Relaxed surfaces of Rb3BiO3 (P213)

Miller indices refer to the conventional cell with roughly a = 8.9 Å. A slab's termination, or an adsorbate's site, needn't be the most stable one. Unless it was free, the lattice is the bulk crystal's, which may come from another functional.

A (110) slab (8 Bi, 24 O and 24 Rb atoms), relaxed in r2SCAN with the first 22 atoms held:
56
Lattice="8.7892 0 0 0 12.4298 0 0 0 27.9327" pbc="T T F"
Rb 0.358 3.107 11.906
Rb 4.705 9.322 11.973
Rb 4.084 2.668 12.413
Rb 6.385 5.923 12.413
Rb 8.431 8.816 12.413
Bi 2.058 12.232 12.413
Bi 2.337 6.215 12.61
Rb 6.798 0 12.705
O 0.316 5.872 12.806
O 4.078 12.036 12.756
O 1.676 1.305 13.768
O 6.071 8.018 14.165
O 4.711 3.451 15.126
Rb 2.404 9.322 15.228
O 8.473 9.716 15.177
Bi 6.732 3.107 15.323
Rb 4.036 0.507 15.52
Rb 1.991 3.4 15.52
Rb 8.479 6.654 15.52
Bi 6.452 9.52 15.52
Rb 0.311 0 15.959
Rb 4.753 6.215 16.027
O 5.824 1.956 8.279
Rb 2.458 2.992 9.015
Rb 8.267 0.631 9.086
O 8.519 3.452 9.15
Bi 6.651 9.325 9.085
O 4.611 9.572 9.141
Rb 4.174 6.75 9.405
Bi 6.468 3.453 9.455
Rb 2.019 9.938 9.583
Rb 4.778 0.013 9.784
Rb 0.228 6.124 9.788
O 6.676 7.663 10.317
O 7.187 10.723 10.508
O 2.104 0.817 10.62
O 2.741 4.887 11.085
O 6.547 2.3 11.197
O 2.223 7.879 11.371
O 6.617 1.444 16.562
O 2.152 7.022 16.736
O 7.136 4.435 16.847
O 6.499 8.506 17.313
O 2.792 11.03 17.425
O 2.281 1.659 17.616
Rb 4.623 3.198 18.145
Rb 0.384 9.309 18.148
Rb 6.414 11.815 18.35
Rb 8.568 2.573 18.528
Bi 2.074 5.869 18.477
O 4.125 5.871 18.783
Rb 3.873 8.692 18.847
O 0.217 12.18 18.791
Bi 2.257 12.427 18.848
Rb 6.853 6.33 18.918
O 1.429 7.367 19.654

A (100) slab (8 Bi, 24 O and 24 Rb atoms), relaxed in r2SCAN:
56
Lattice="8.7892 0 0 0 8.7892 0 0 0 32.8573" pbc="T T F"
Rb 0.76 8.307 7.545
Rb 7.898 4.15 7.589
O 0.253 1.945 8.34
O 8.569 6.363 9.158
Bi 1.889 2.1 9.618
Bi 6.55 6.584 9.6
O 2.411 0.107 9.661
O 6.194 4.568 9.778
Rb 2.543 6.159 9.761
Rb 6.924 1.919 10.259
O 0.774 2.199 11.328
O 6.624 7.089 11.586
Rb 8.598 4.728 11.827
Rb 0.461 8.276 11.753
Rb 4.085 8.488 12.249
Rb 4.856 4.67 12.389
O 2.292 6.034 12.386
O 4.824 2.078 13.627
Rb 2.023 2.344 13.905
Bi 6.83 2.033 14.111
O 7.144 4.072 14.187
O 1.737 8.377 14.322
Bi 2.205 6.383 14.418
Rb 6.877 6.806 14.401
O 4.225 6.566 14.734
Rb 4.094 0.376 16.053
O 6.667 1.69 16.13
Rb 4.78 4.052 16.115
Rb 0.385 0.342 16.743
O 2.272 2.704 16.727
Rb 8.489 4.018 16.804
O 8.62 6.618 18.123
Bi 6.6 6.801 18.439
O 6.132 4.807 18.536
Rb 2.483 6.378 18.456
O 2.75 0.322 18.67
Bi 2.435 2.362 18.747
Rb 6.418 2.051 18.952
O 0.43 2.316 19.231
O 6.686 7.15 20.472
Rb 0.462 8.514 20.469
Rb 8.48 4.695 20.609
Rb 4.203 8.456 21.03
Rb 4.855 4.908 21.105
O 2.229 6.095 21.271
O 5.169 2.196 21.53
Rb 2.529 2.475 22.598
Rb 6.938 7.025 23.096
O 1.8 8.616 23.079
Bi 6.283 2.294 23.239
O 6.806 4.288 23.197
Bi 2.156 6.6 23.257
O 4.175 6.821 23.7
O 4.647 2.449 24.517
Rb 3.503 0.244 25.269
Rb 5.155 4.877 25.312

A (201) slab (12 Bi, 36 O and 36 Rb atoms), relaxed in r2SCAN:
84
Lattice="8.7892 0 0 0 19.6533 0 0 0 29.4379" pbc="T T F"
Rb 0.797 7.342 7.569
O 5.676 3.64 8.393
O 8.576 4.966 8.436
Rb 2.722 4.501 8.627
Bi 6.568 5.429 8.728
Rb 8.21 2.404 9.175
O 0.411 9.251 9.38
O 2.534 6.986 9.749
Rb 8.065 11.577 9.724
Rb 4.717 2.056 10.27
O 4.608 18.863 10.436
Bi 6.643 18.62 10.52
Bi 2.049 8.813 10.563
Rb 1.976 19.412 10.709
O 6.578 5.296 10.807
O 1.991 2.826 10.856
Rb 7.098 8.292 11.048
Rb 0.551 5.517 11.203
O 7.141 0.763 11.408
Rb 4.149 16.312 11.583
Rb 4.066 5.676 11.928
O 6.387 10.894 11.883
O 0.969 8.167 12.187
O 8.566 13.023 12.158
Rb 0.128 15.834 12.218
O 6.624 17.451 12.221
Rb 2.424 12.595 12.523
Bi 6.564 12.798 12.61
Rb 6.907 3.25 12.697
Bi 2.181 2.611 12.911
O 2.168 17.928 12.938
O 4.226 2.809 13.067
Rb 4.766 19.59 13.324
O 1.672 4.465 13.61
Rb 8.652 10.181 13.746
O 2.738 15.024 13.743
Rb 8.422 19.21 13.841
Rb 4.807 9.904 14.13
O 4.736 7.055 14.41
Rb 1.93 7.085 14.508
O 6.717 12.33 14.602
Bi 2.345 16.821 14.677
Bi 6.74 6.763 14.761
O 2.322 11.254 14.836
Rb 6.325 16.499 14.93
O 0.341 16.529 15.028
Rb 0.413 13.68 15.308
Rb 4.027 4.374 15.597
O 7.132 8.56 15.694
Rb 4.258 13.403 15.692
O 6.066 19.119 15.828
Rb 0.371 3.993 16.114
O 8.621 1.121 16.37
Bi 6.576 1.319 16.527
O 6.563 5.656 16.5
Rb 2.513 0.68 16.741
Bi 2.169 10.786 16.828
Rb 6.818 10.989 16.915
O 2.229 6.133 17.217
Rb 4.523 7.75 17.22
O 4.172 10.561 17.279
O 5.364 15.417 17.251
Rb 8.46 17.908 17.51
O 1.993 12.69 17.555
Rb 8.544 7.272 17.855
O 2.747 3.168 18.03
Rb 4.945 18.067 18.235
Rb 2.703 15.292 18.39
O 6.385 1.104 18.582
O 2.183 18.287 18.631
Rb 6.37 4.172 18.729
Bi 2.249 4.964 18.918
Bi 6.443 14.771 18.875
O 0.214 4.721 19.002
Rb 0.322 1.875 19.167
Rb 3.671 12.007 19.714
O 6.929 16.598 19.689
O 4.805 14.333 20.058
Rb 3.815 1.527 20.263
Bi 2.174 18.155 20.71
Rb 7.117 19.083 20.81
O 1.282 0.291 21.045
O 4.181 18.618 21.002
Rb 5.191 16.242 21.869

A (111) slab (12 Bi, 36 O and 36 Rb atoms), relaxed in r2SCAN with the first 39 atoms held:
84
Lattice="12.4298 0 0 6.2149 10.7645 0 0 0 31.6003" pbc="T T F"
Rb 6.215 3.588 12.413
Rb 15.245 5.214 13.024
Rb 9.322 5.719 13.024
Rb 12.722 10.596 13.024
Rb 0 0 13.501
Rb 3.614 1.502 14.205
Rb 9.322 2.379 14.205
Rb 5.708 6.884 14.205
O 11.468 4.54 14.274
O 15.194 7.662 14.274
O 10.627 9.327 14.274
O 6.558 1.825 14.916
O 4.516 4.172 14.916
O 7.57 4.767 14.916
Rb 12.43 7.176 15.033
Bi 12.627 3.474 15.6
Bi 9.125 8.856 15.6
Bi 15.537 9.198 15.6
Bi 6.215 3.588 15.923
O 11.125 2.38 16.487
O 17.236 8.444 16.487
O 8.929 10.704 16.487
Rb 9.762 5.129 16.77
Rb 15.537 5.889 16.77
Rb 11.991 10.511 16.77
O 12.823 4.926 17.047
O 10.284 7.961 17.047
O 14.182 8.643 17.047
Rb 0 0 17.487
Rb 9.03 1.625 18.099
Rb 3.107 2.131 18.099
Rb 6.507 7.008 18.099
Rb 12.43 7.176 18.576
O 5.253 0.952 19.348
Rb 11.923 3.296 19.28
O 8.979 4.074 19.348
O 4.412 5.739 19.348
Rb 16.044 8.678 19.28
Rb 9.322 9.556 19.28
Rb 12.912 2.999 8.151
Rb 8.571 8.847 8.151
Rb 15.806 9.682 8.151
O 2.687 0.554 9.038
O 10.606 2.05 9.038
Rb 9.92 5.007 9.025
Rb 15.564 6.087 9.025
O 5.351 8.16 9.038
Rb 11.806 10.435 9.025
O 12.752 5.349 9.51
O 10.686 7.811 9.51
O 13.851 8.369 9.51
Rb 0 0 10.103
Bi 9.119 1.747 10.447
Bi 3.168 1.994 10.447
Bi 6.358 7.024 10.447
Bi 12.43 7.176 10.432
O 4.807 1.093 11.288
O 9.08 3.616 11.288
O 4.758 6.055 11.288
O 10.283 0.796 11.849
O 1.763 1.461 11.849
Rb 12.011 3.383 11.784
O 6.599 8.508 11.849
Rb 15.925 8.71 11.784
Rb 9.354 9.436 11.784
O 10.788 0.686 19.882
O 1.415 1.079 19.882
O 6.442 9 19.882
Rb 6.215 3.588 20.082
Bi 15.326 5.13 20.638
Bi 9.21 5.691 20.638
Bi 12.754 10.708 20.638
Bi 0 0 20.922
O 11.027 5.095 21.317
O 14.933 7.002 21.317
O 11.329 9.431 21.317
Rb 3.652 1.404 21.842
Rb 9.388 2.461 21.842
Rb 5.605 6.899 21.842
O 6.597 1.434 22.047
O 4.159 4.334 22.047
O 7.889 4.996 22.047
Rb 12.43 7.176 22.496
Rb 6.215 3.588 23.573
